Relaxed structures: F-43m ZnTe(111)B on R-3m Bi4Te3(10-14)

8 cells of ZnTe(111)B on 2 of Bi4Te3(10-14), with [10-1] along [1-210]; the film is strained by +3.5% and +1.5% in the plane and −1.3% along its normal. The learned potential PET-MAD placed the film on the substrate, for up to three pairs of terminations. DFT then relaxed up to 6 Å on each side of the interface, with the rest of the substrate held and the rest of the film rigid, and the same atoms of each slab alone.

The strained slab of F-43m ZnTe(111)B alone (56 Te and 56 Zn atoms), relaxed in r2SCAN+rVV10:
112
Lattice="8.9078 0 0 0 15.1251 0 0 0 34.56" pbc="T T F"
Te 6.367 2.275 6.692
Te 1.912 9.847 6.689
Te 1.915 2.32 6.816
Te 8.619 6.045 6.831
Te 4.124 6.05 6.818
Te 6.368 9.872 6.809
Te 4.17 13.604 6.83
Te 8.575 13.61 6.822
Zn 1.919 14.882 7.274
Zn 6.372 7.315 7.367
Zn 4.307 1.118 7.796
Zn 8.433 1.123 7.792
Zn 6.375 4.612 7.807
Zn 3.971 8.686 7.785
Zn 8.768 8.68 7.791
Zn 1.923 12.187 7.81
Zn 1.932 4.83 7.963
Zn 6.386 12.355 7.961
Te 4.135 8.613 10.445
Te 8.603 8.614 10.449
Te 4.149 1.05 10.452
Te 8.589 1.051 10.45
Te 1.917 4.827 10.542
Te 6.368 4.82 10.456
Te 1.915 12.382 10.458
Te 6.37 12.389 10.54
Zn 4.142 3.586 11.294
Zn 8.596 3.586 11.294
Zn 1.915 7.368 11.294
Zn 6.369 7.368 11.294
Zn 4.142 11.149 11.294
Zn 8.596 11.149 11.294
Zn 1.915 14.93 11.294
Zn 6.369 14.93 11.294
Te 4.144 3.572 13.935
Te 8.597 3.572 13.935
Te 1.917 7.354 13.935
Te 6.37 7.354 13.935
Te 4.144 11.135 13.935
Te 8.597 11.135 13.935
Te 1.917 14.916 13.935
Te 6.37 14.916 13.935
Zn 1.915 2.326 14.761
Zn 6.369 2.326 14.761
Zn 4.142 6.107 14.761
Zn 8.596 6.107 14.761
Zn 1.915 9.889 14.761
Zn 6.369 9.889 14.761
Zn 4.142 13.67 14.761
Zn 8.596 13.67 14.761
Te 1.917 2.312 17.402
Te 6.37 2.312 17.402
Te 4.144 6.093 17.402
Te 8.597 6.093 17.402
Te 1.917 9.875 17.402
Te 6.37 9.875 17.402
Te 4.144 13.656 17.402
Te 8.597 13.656 17.402
Zn 4.142 1.066 18.229
Zn 8.596 1.066 18.229
Zn 1.915 4.847 18.229
Zn 6.369 4.847 18.229
Zn 4.142 8.628 18.229
Zn 8.596 8.628 18.229
Zn 1.915 12.409 18.229
Zn 6.369 12.409 18.229
Te 4.144 1.052 20.869
Te 8.597 1.052 20.869
Te 1.917 4.833 20.869
Te 6.37 4.833 20.869
Te 4.144 8.614 20.869
Te 8.597 8.614 20.869
Te 1.917 12.396 20.869
Te 6.37 12.396 20.869
Zn 4.142 3.586 21.696
Zn 8.596 3.586 21.696
Zn 1.915 7.368 21.696
Zn 6.369 7.368 21.696
Zn 4.142 11.149 21.696
Zn 8.596 11.149 21.696
Zn 1.915 14.93 21.696
Zn 6.369 14.93 21.696
Te 4.137 3.602 24.33
Te 8.597 3.601 24.33
Te 1.914 7.373 24.332
Te 6.369 7.383 24.341
Te 4.143 11.163 24.33
Te 8.591 11.164 24.33
Te 1.915 14.945 24.341
Te 6.368 14.936 24.332
Zn 6.367 2.354 25.121
Zn 1.913 9.916 25.121
Zn 1.913 2.363 25.198
Zn 4.138 6.134 25.196
Zn 8.599 6.132 25.196
Zn 6.367 9.925 25.198
Zn 4.145 13.695 25.196
Zn 8.592 13.697 25.196
Te 6.357 2.37 27.804
Te 1.903 9.932 27.804
Zn 3.963 1.043 27.875
Zn 8.749 1.042 27.871
Te 1.905 2.582 27.853
Zn 6.355 5.087 27.873
Te 3.981 6.059 27.853
Te 8.734 6.058 27.853
Zn 4.295 8.604 27.871
Zn 8.417 8.605 27.875
Te 6.359 10.144 27.853
Zn 1.901 12.65 27.873
Te 4.28 13.621 27.853
Te 8.435 13.621 27.853

The interface (56 Bi, 98 Te and 56 Zn atoms), relaxed in r2SCAN+rVV10:
210
Lattice="8.9078 0 0 0 15.1251 0 0 0 64.8" pbc="T T F"
Bi 2.225 0.629 6.679
Bi 6.679 0.629 6.679
Te 4.45 2.676 6.692
Te 8.904 2.676 6.692
Bi 2.224 4.865 7.761
Bi 6.677 4.865 7.761
Te 0.003 7.001 8.01
Te 4.457 7.001 8.01
Bi 2.225 9.457 8.721
Bi 6.679 9.457 8.721
Te 0 11.481 9.181
Te 4.454 11.481 9.181
Bi 2.23 14.61 9.457
Bi 6.684 14.61 9.457
Bi 0.003 1.409 10.271
Bi 4.457 1.409 10.271
Te 2.227 4.144 10.612
Te 6.681 4.144 10.612
Bi 4.452 6.239 11.165
Bi 8.905 6.239 11.165
Te 2.228 8.551 11.655
Te 6.681 8.551 11.655
Bi 0 10.892 12.226
Bi 4.454 10.892 12.226
Te 2.227 12.925 12.858
Te 6.681 12.925 12.858
Bi 0 0.67 13.188
Bi 4.454 0.67 13.188
Bi 2.227 2.652 13.838
Bi 6.681 2.652 13.838
Te 0 5.521 14.168
Te 4.454 5.521 14.168
Bi 2.227 7.554 14.8
Bi 6.681 7.554 14.8
Te 0 9.879 15.326
Te 4.454 9.879 15.326
Bi 2.227 12.204 15.853
Bi 6.681 12.204 15.853
Te 0 14.237 16.485
Te 4.454 14.237 16.485
Bi 2.227 1.981 16.815
Bi 6.681 1.981 16.815
Bi 0 3.963 17.465
Bi 4.454 3.963 17.465
Te 2.227 6.833 17.795
Te 6.681 6.833 17.795
Bi 0 8.866 18.427
Bi 4.454 8.866 18.427
Te 2.227 11.19 18.954
Te 6.681 11.19 18.954
Bi 0 13.515 19.48
Bi 4.454 13.515 19.48
Te 2.227 0.423 20.113
Te 6.681 0.423 20.113
Bi 0 3.293 20.442
Bi 4.454 3.293 20.442
Bi 2.227 5.275 21.093
Bi 6.681 5.275 21.093
Te 0 8.144 21.422
Te 4.454 8.144 21.422
Bi 2.227 10.177 22.055
Bi 6.681 10.177 22.055
Te 0 12.502 22.581
Te 4.454 12.502 22.581
Bi 2.227 14.827 23.108
Bi 6.681 14.827 23.108
Te 0 1.735 23.74
Te 4.454 1.735 23.74
Bi 2.227 4.604 24.07
Bi 6.681 4.604 24.07
Bi 0 6.586 24.72
Bi 4.454 6.586 24.72
Te 2.227 9.456 25.05
Te 6.681 9.456 25.05
Bi 0 11.489 25.682
Bi 4.454 11.489 25.682
Te 2.226 13.796 26.31
Te 6.682 13.795 26.311
Bi 8.906 1.007 26.726
Bi 4.455 1.003 26.828
Te 2.221 3.062 27.253
Te 6.686 3.064 27.253
Bi 4.452 5.904 27.677
Bi 8.906 5.965 27.765
Bi 2.288 7.912 28.398
Bi 6.615 7.912 28.398
Te -0.001 10.928 28.745
Te 4.452 10.886 28.776
Bi 2.266 12.927 29.254
Bi 6.631 12.918 29.258
Te 4.455 0.124 29.784
Te -0.001 0.177 29.974
Bi 2.101 2.4 30.182
Bi 6.797 2.411 30.184
Te 0 4.388 30.679
Te 4.453 4.675 31.393
Bi 2.933 7.265 31.381
Bi 5.966 7.264 31.38
Te 2.234 10.225 33.292
Te 6.665 10.222 33.294
Te 4.451 13.756 33.341
Te 2.077 2.337 33.517
Te 6.828 2.335 33.517
Te 8.901 6.345 33.575
Zn 4.453 3.432 33.877
Zn 8.906 3.797 34.429
Zn 8.904 10.844 34.429
Zn 4.45 11.323 34.378
Zn 1.819 7.927 34.451
Zn 7.083 7.929 34.459
Zn 2.777 0.126 34.577
Zn 6.126 0.124 34.577
Te 4.451 3.789 36.75
Te 2.264 7.542 37.011
Te 6.637 7.542 37.016
Te 4.45 11.298 37.005
Te 8.904 11.311 37.004
Te 8.905 3.769 37.06
Te 2.223 15.066 37.092
Te 6.678 15.065 37.093
Zn 4.45 1.317 37.808
Zn 8.904 1.25 37.816
Zn 2.279 4.961 37.79
Zn 6.623 4.96 37.79
Zn 8.905 8.746 37.825
Zn 4.449 8.797 37.839
Zn 2.25 12.514 37.83
Zn 6.651 12.514 37.831
Te 4.45 1.204 40.464
Te 8.904 1.204 40.464
Te 2.223 4.985 40.464
Te 6.677 4.985 40.464
Te 4.45 8.767 40.464
Te 8.904 8.767 40.464
Te 2.223 12.548 40.464
Te 6.677 12.548 40.464
Zn 2.221 2.451 41.291
Zn 6.675 2.451 41.291
Zn 4.448 6.232 41.291
Zn 8.902 6.232 41.291
Zn 2.221 10.013 41.291
Zn 6.675 10.013 41.291
Zn 4.448 13.795 41.291
Zn 8.902 13.795 41.291
Te 2.223 2.465 43.932
Te 6.677 2.465 43.932
Te 4.45 6.246 43.932
Te 8.904 6.246 43.932
Te 2.223 10.027 43.932
Te 6.677 10.027 43.932
Te 4.45 13.808 43.932
Te 8.904 13.808 43.932
Zn 4.448 3.711 44.758
Zn 8.902 3.711 44.758
Zn 2.221 7.492 44.758
Zn 6.675 7.492 44.758
Zn 4.448 11.274 44.758
Zn 8.902 11.274 44.758
Zn 2.221 15.055 44.758
Zn 6.675 15.055 44.758
Te 4.45 3.725 47.399
Te 8.904 3.725 47.399
Te 2.223 7.506 47.399
Te 6.677 7.506 47.399
Te 4.45 11.287 47.399
Te 8.904 11.287 47.399
Te 2.223 15.069 47.399
Te 6.677 15.069 47.399
Zn 4.448 1.19 48.226
Zn 8.902 1.19 48.226
Zn 2.221 4.971 48.226
Zn 6.675 4.971 48.226
Zn 4.448 8.753 48.226
Zn 8.902 8.753 48.226
Zn 2.221 12.534 48.226
Zn 6.675 12.534 48.226
Te 4.45 1.204 50.866
Te 8.904 1.204 50.866
Te 2.223 4.985 50.866
Te 6.677 4.985 50.866
Te 4.45 8.767 50.866
Te 8.904 8.767 50.866
Te 2.223 12.548 50.866
Te 6.677 12.548 50.866
Zn 2.223 2.447 51.628
Zn 0.001 6.232 51.646
Zn 6.677 10.01 51.628
Zn 4.455 13.794 51.646
Zn 6.677 2.442 51.654
Zn 4.444 6.232 51.66
Zn 2.223 10.004 51.654
Zn 8.898 13.794 51.66
Te 6.674 2.308 54.35
Te 0.09 6.281 54.334
Te 2.22 9.87 54.35
Te 4.543 13.844 54.334
Te 2.216 2.432 54.374
Te 4.347 6.277 54.359
Te 6.67 9.994 54.374
Te 8.801 13.839 54.359
Zn 4.523 3.716 54.549
Zn 8.817 3.728 54.543
Zn 6.675 7.361 54.544
Zn 0.069 11.278 54.549
Zn 4.363 11.29 54.543
Zn 2.222 14.924 54.544
Zn 2.216 7.464 55.733
Zn 6.67 15.026 55.733
Te 2.127 7.416 58.136
Te 6.581 14.978 58.136

The strained slab of F-43m ZnTe(111)B alone (56 Te and 56 Zn atoms), relaxed in r2SCAN+rVV10:
112
Lattice="8.9078 0 0 0 15.1251 0 0 0 38.4" pbc="T T F"
Te 2.185 2.539 6.815
Te 6.722 2.539 6.815
Te 0 6.235 6.804
Te 2.268 10.102 6.814
Te 6.639 10.102 6.814
Te 4.453 13.797 6.803
Zn 2.783 0.287 7.922
Zn 6.122 0.288 7.923
Zn 4.454 3.138 7.912
Zn 0 3.757 7.863
Zn 1.669 7.851 7.923
Zn 7.237 7.85 7.922
Zn 0 10.701 7.912
Zn 4.454 11.319 7.862
Te 8.904 3.746 10.494
Te 4.45 3.765 10.467
Te 2.236 7.518 10.466
Te 6.663 7.518 10.465
Te 4.45 11.308 10.493
Te 8.904 11.327 10.467
Te 2.209 15.08 10.465
Te 6.69 15.081 10.466
Zn 4.449 1.209 11.303
Zn 8.903 1.231 11.288
Zn 2.2 4.975 11.289
Zn 6.7 4.975 11.289
Zn 4.449 8.794 11.288
Zn 8.903 8.772 11.303
Zn 2.245 12.537 11.289
Zn 6.654 12.538 11.289
Te 4.447 1.192 13.936
Te 8.9 1.192 13.936
Te 2.22 4.974 13.936
Te 6.673 4.974 13.936
Te 4.447 8.755 13.936
Te 8.9 8.755 13.936
Te 2.22 12.536 13.936
Te 6.673 12.536 13.936
Zn 2.218 2.439 14.762
Zn 6.672 2.439 14.762
Zn 4.445 6.22 14.762
Zn 8.899 6.22 14.762
Zn 2.218 10.001 14.762
Zn 6.672 10.001 14.762
Zn 4.445 13.783 14.762
Zn 8.899 13.783 14.762
Te 2.22 2.453 17.403
Te 6.673 2.453 17.403
Te 4.447 6.234 17.403
Te 8.9 6.234 17.403
Te 2.22 10.015 17.403
Te 6.673 10.015 17.403
Te 4.447 13.797 17.403
Te 8.9 13.797 17.403
Zn 4.445 3.699 18.23
Zn 8.899 3.699 18.23
Zn 2.218 7.481 18.23
Zn 6.672 7.481 18.23
Zn 4.445 11.262 18.23
Zn 8.899 11.262 18.23
Zn 2.218 15.043 18.23
Zn 6.672 15.043 18.23
Te 4.447 3.713 20.87
Te 8.9 3.713 20.87
Te 2.22 7.495 20.87
Te 6.673 7.495 20.87
Te 4.447 11.276 20.87
Te 8.9 11.276 20.87
Te 2.22 15.057 20.87
Te 6.673 15.057 20.87
Zn 4.445 1.178 21.697
Zn 8.899 1.178 21.697
Zn 2.218 4.96 21.697
Zn 6.672 4.96 21.697
Zn 4.445 8.741 21.697
Zn 8.899 8.741 21.697
Zn 2.218 12.522 21.697
Zn 6.672 12.522 21.697
Te 4.447 1.192 24.337
Te 8.9 1.192 24.337
Te 2.22 4.974 24.337
Te 6.673 4.974 24.337
Te 4.447 8.755 24.337
Te 8.9 8.755 24.337
Te 2.22 12.536 24.337
Te 6.673 12.536 24.337
Zn 2.22 2.435 25.099
Zn 6.674 2.43 25.125
Zn 4.441 6.22 25.131
Zn 8.906 6.22 25.117
Zn 2.22 9.992 25.125
Zn 6.674 9.998 25.099
Zn 4.452 13.783 25.117
Zn 8.895 13.782 25.131
Te 6.67 2.296 27.821
Te 2.213 2.42 27.845
Te 0.086 6.269 27.806
Te 4.344 6.265 27.83
Te 2.217 9.859 27.821
Te 6.667 9.983 27.845
Te 4.54 13.832 27.806
Te 8.797 13.827 27.83
Zn 4.519 3.704 28.02
Zn 8.813 3.716 28.014
Zn 6.672 7.349 28.015
Zn 0.066 11.267 28.02
Zn 4.36 11.278 28.014
Zn 2.218 14.912 28.015
Zn 2.213 7.452 29.204
Zn 6.667 15.015 29.204
Te 2.123 7.404 31.608
Te 6.577 14.966 31.608
